Relaxed crystal structures

Er2Ni12Ge7 (P-6), relaxed in r2SCAN:
{"group": "P-6", "cell": {"a": 9.328, "c": 3.722}, "sites": [["Er", "1a", 0, 0, 0], ["Er", "1d", "1/3", "2/3", 0.5], ["Ni", "3j", 0.1123, 0.3864, 0], ["Ni", "3j", 0.3854, 0.2043, 0], ["Ni", "3k", 0.0397, 0.7571, 0.5], ["Ni", "3k", 0.5532, 0.1277, 0.5], ["Ge", "1e", "2/3", "1/3", 0], ["Ge", "3j", 0.0644, 0.6084, 0], ["Ge", "3k", 0.2608, 0.0342, 0.5]]}

LaNi6Ge4 (P-6m2), relaxed in r2SCAN:
{"group": "P-6m2", "cell": {"a": 6.785, "c": 3.859}, "sites": [["La", "1a", 0, 0, 0], ["Ni", "3j", 0.5377, 0.4623, 0], ["Ni", "3k", 0.2081, 0.7919, 0.5], ["Ge", "1c", "1/3", "2/3", 0], ["Ge", "3k", 0.8031, 0.1969, 0.5]]}

ZrNi4Ge2 (P42/mnm), relaxed in r2SCAN:
{"group": "P4_2/mnm", "cell": {"a": 7.003, "c": 3.758}, "sites": [["Zr", "2a", 0, 0, 0], ["Ni", "8i", 0.1506, 0.5924, 0], ["Ge", "4f", 0.2837, 0.2837, 0]]}

Ni5GeP (P4/mmm), relaxed in r2SCAN:
{"group": "P4/mmm", "cell": {"a": 3.587, "c": 6.126}, "sites": [["Ni", "1a", 0, 0, 0], ["Ni", "4i", 0, 0.5, 0.2864], ["Ge", "1c", 0.5, 0.5, 0], ["P", "1b", 0, 0, 0.5]]}

Ni5GeP (P4/mmm), relaxed in PBEsol:
{"group": "P4/mmm", "cell": {"a": 3.578, "c": 6.109}, "sites": [["Ni", "1a", 0, 0, 0], ["Ni", "4i", 0, 0.5, 0.2869], ["Ge", "1c", 0.5, 0.5, 0], ["P", "1b", 0, 0, 0.5]]}

La4Ni3Ge (Pmm2), relaxed in r2SCAN:
{"group": "Pmm2", "cell": {"a": 4.366, "b": 4.411, "c": 9.816}, "sites": [["La", "1a", 0, 0, 0], ["La", "1b", 0, 0.5, 0.3107], ["La", "1c", 0.5, 0, 0.4888], ["La", "1d", 0.5, 0.5, 0.7725], ["Ni", "1a", 0, 0, 0.6884], ["Ni", "1b", 0, 0.5, 0.5876], ["Ni", "1c", 0.5, 0, 0.2062], ["Ge", "1d", 0.5, 0.5, 0.09]]}

LaNi (Cmcm), no spin, relaxed in r2SCAN:
{"group": "Cmcm", "cell": {"a": 3.821, "b": 11.019, "c": 4.32}, "sites": [["La", "4c", 0, 0.1327, 0.25], ["Ni", "4c", 0, 0.4273, 0.25]]}
